Relaxed crystal structures

MgSbO3 (R3), relaxed in r2SCAN:
{"group": "R3", "cell": {"a": 5.425, "c": 13.819}, "sites": [["Sb", "3a", 0, 0, 0], ["Sb", "3a", 0, 0, 0.2819], ["Mg", "3a", 0, 0, 0.4905], ["Mg", "3a", 0, 0, 0.7764], ["O", "9b", 0.0353, 0.3211, 0.8807], ["O", "9b", 0.0307, 0.6113, 0.0431]]}

MgSbO3 (R3), no spin, relaxed in r2SCAN:
{"group": "R3", "cell": {"a": 5.425, "c": 13.82}, "sites": [["Mg", "3a", 0, 0, 0], ["Mg", "3a", 0, 0, 0.286], ["Sb", "3a", 0, 0, 0.4945], ["Sb", "3a", 0, 0, 0.7764], ["O", "9b", 0.0476, 0.3456, 0.5624], ["O", "9b", 0.086, 0.722, 0.0667]]}

SrBiO3 (R3), relaxed in r2SCAN:
{"group": "R3", "cell": {"a": 6.001, "c": 15.802}, "sites": [["Bi", "3a", 0, 0, 0], ["Bi", "3a", 0, 0, 0.2991], ["Sr", "3a", 0, 0, 0.5148], ["Sr", "3a", 0, 0, 0.7833], ["O", "9b", 0.0638, 0.3291, 0.9], ["O", "9b", 0.0547, 0.6586, 0.0507]]}

CaBiO3 (R3), relaxed in r2SCAN:
{"group": "R3", "cell": {"a": 5.854, "c": 15.029}, "sites": [["Bi", "3a", 0, 0, 0], ["Bi", "3a", 0, 0, 0.2895], ["Ca", "3a", 0, 0, 0.5034], ["Ca", "3a", 0, 0, 0.78], ["O", "9b", 0.047, 0.3231, 0.8901], ["O", "9b", 0.0445, 0.6415, 0.0476]]}

CaSbO3 (R3), relaxed in r2SCAN:
{"group": "R3", "cell": {"a": 5.702, "c": 14.846}, "sites": [["Sb", "3a", 0, 0, 0], ["Sb", "3a", 0, 0, 0.2989], ["Ca", "3a", 0, 0, 0.5114], ["Ca", "3a", 0, 0, 0.784], ["O", "9b", 0.066, 0.3291, 0.8988], ["O", "9b", 0.0441, 0.6307, 0.0483]]}
